Relaxed point defects in LuSc6Au7O14 (P63/m)

Each is one defect in a periodic cell, named by the atoms that it adds and removes. Nearby atoms may have rearranged, and its site needn't be the most stable one. Unless it was free, the lattice is the bulk crystal's, which may come from another functional.

Sc in place of one Au atom (Au41Lu6O84Sc37, charge +2), relaxed in r2SCAN:
168
Lattice="8.6441 0 -12.1626 -4.322 7.486 -12.1626 4.322 7.486 12.1626" pbc="T T T"
O 4.979 9.353 -19.362
O 5.61 6.008 -19.262
O 2.396 7.112 -19.261
Lu 4.319 7.482 -18.258
O 6.789 4.646 -17.254
O 3.688 5.64 -17.248
O 0.63 6.768 -17.246
O 6.235 7.855 -17.235
O 3.044 8.963 -17.245
O 5.538 11.041 -17.241
Au 6.793 4.641 -15.211
Au 3.689 5.651 -15.207
Au 0.618 6.773 -15.201
Au 6.223 7.852 -15.195
Au 3.046 8.948 -15.2
Au 5.543 11.043 -15.194
O 7.366 1.478 -13.162
O 6.793 4.64 -13.165
O 3.679 5.624 -13.168
O 0.612 6.781 -13.156
O -2.41 7.856 -13.172
O 6.25 7.857 -13.16
O 3.02 8.967 -13.162
O 5.548 11.04 -13.156
O 8.007 13.124 -13.16
Sc 7.997 3.23 -12.225
Sc 4.941 4.255 -12.159
Sc 1.832 5.324 -12.173
Sc -1.214 6.405 -12.167
Sc 7.424 6.417 -12.167
Lu 4.315 7.483 -12.16
Sc 1.21 8.555 -12.151
Sc 3.696 10.713 -12.158
Sc 6.157 12.808 -12.163
Lu 8.639 14.967 -12.151
Sc 6.8 9.642 -12.144
O 6.2 2.839 -11.155
O 3.095 3.926 -11.163
O -0.008 4.995 -11.165
O 5.614 5.996 -11.154
O 2.378 7.111 -11.151
O -0.669 8.233 -11.152
O 8.017 8.187 -11.154
O 4.955 9.339 -11.151
O 1.844 10.326 -11.156
O 7.416 11.412 -11.157
O 4.321 12.477 -11.163
O 8.645 4.96 -11.147
Sc 9.587 2.206 -9.124
Au 6.238 2.822 -9.124
Au 3.1 3.919 -9.126
Au 8.649 4.935 -9.122
Au -0.003 4.993 -9.124
Au 5.604 6.01 -9.123
Au -3.059 6.05 -9.122
Au 2.385 7.118 -9.121
Au 8.025 8.179 -9.12
Au -0.719 8.253 -9.123
Au 4.952 9.328 -9.118
Au 1.846 10.33 -9.121
Au 7.416 11.404 -9.12
Au 4.323 12.479 -9.121
Au 6.75 14.611 -9.123
O 6.203 2.838 -7.093
O 3.096 3.928 -7.089
O -0.006 4.996 -7.082
O 8.646 4.959 -7.098
O 5.615 6 -7.092
O 2.383 7.113 -7.091
O -0.667 8.233 -7.094
O 8.017 8.191 -7.085
O 4.959 9.339 -7.085
O 1.846 10.328 -7.085
O 7.417 11.409 -7.082
O 4.323 12.475 -7.08
Sc 5.528 1.063 -6.088
Sc 2.481 2.156 -6.097
Sc -0.632 3.225 -6.087
Sc 4.943 4.257 -6.095
Sc 1.835 5.326 -6.078
Sc 10.483 5.333 -6.067
Sc -1.212 6.407 -6.079
Sc 7.425 6.418 -6.077
Lu 4.32 7.484 -6.076
Sc 1.213 8.556 -6.093
Sc 9.851 8.556 -6.08
Sc 6.802 9.643 -6.083
Sc 3.7 10.714 -6.077
Sc 0.643 11.741 -6.074
Sc 9.266 11.734 -6.083
Sc 6.159 12.806 -6.077
Sc 3.115 13.897 -6.08
Sc 7.999 3.23 -6.02
Sc -1.825 9.64 -5.962
O 4.329 2.494 -5.103
O 1.224 3.557 -5.091
O 6.792 4.639 -5.083
O 3.681 5.62 -5.079
O 0.614 6.778 -5.089
O 9.264 6.752 -5.088
O 6.254 7.854 -5.079
O 3.02 8.968 -5.082
O 0.008 9.979 -5.073
O 8.642 9.977 -5.086
O 5.549 11.044 -5.081
O 2.47 12.128 -5.082
Au 4.33 2.494 -3.06
Au 1.222 3.561 -3.053
Au 1.905 0.369 -3.05
Au 6.795 4.638 -3.038
Au 3.682 5.63 -3.041
Au 0.612 6.762 -3.043
Au 9.265 6.759 -3.042
Au 6.238 7.853 -3.042
Au 11.693 8.95 -3.042
Au 3.032 8.953 -3.044
Au -0.001 9.978 -3.025
Au 8.648 9.979 -3.039
Au 5.546 11.05 -3.039
Au 2.467 12.128 -3.037
Au -0.638 13.125 -3.038
O 4.33 2.495 -1.011
O 1.215 3.556 -1.005
O 6.791 4.639 -0.996
O 3.674 5.605 -1.001
O 0.619 6.752 -0.996
O 9.273 6.766 -0.998
O 6.255 7.856 -1.006
O 3.021 8.965 -1.007
O -0.008 9.975 -0.983
O 8.651 9.981 -0.991
O 5.542 11.045 -0.997
O 2.461 12.132 -0.993
Sc 2.496 2.154 -0.122
Sc 4.962 4.256 -0.004
Sc 1.838 5.333 -0.015
Sc 7.434 6.413 -0.002
Lu 4.322 7.485 -0.019
Sc 1.208 8.554 0.004
Sc 9.847 8.552 -0.001
Sc 6.801 9.643 -0.002
Sc 3.69 10.71 -0.003
Sc 0.622 11.735 0.006
O 3.082 3.896 1.014
O 5.602 5.994 1.009
O 2.391 7.095 1.007
O 11.038 7.114 1.014
O 8.021 8.204 1.001
O 4.957 9.336 1.002
O 1.846 10.325 1.004
O 1.286 13.496 1.018
O 0.656 1.866 1.115
Au 3.114 3.919 3.041
Au 5.578 5.996 3.04
Au 2.409 7.112 3.04
Au 8.021 8.201 3.037
Au 4.953 9.32 3.036
Au 1.844 10.333 3.041
O 3.084 3.897 5.069
O 5.605 5.991 5.071
O 2.389 7.096 5.073
O 8.023 8.199 5.074
O 4.957 9.337 5.071
O 1.845 10.323 5.078
Lu 4.323 7.484 6.089
O 3.676 5.609 7.083
O 6.256 7.859 7.08
O 3.027 8.966 7.085
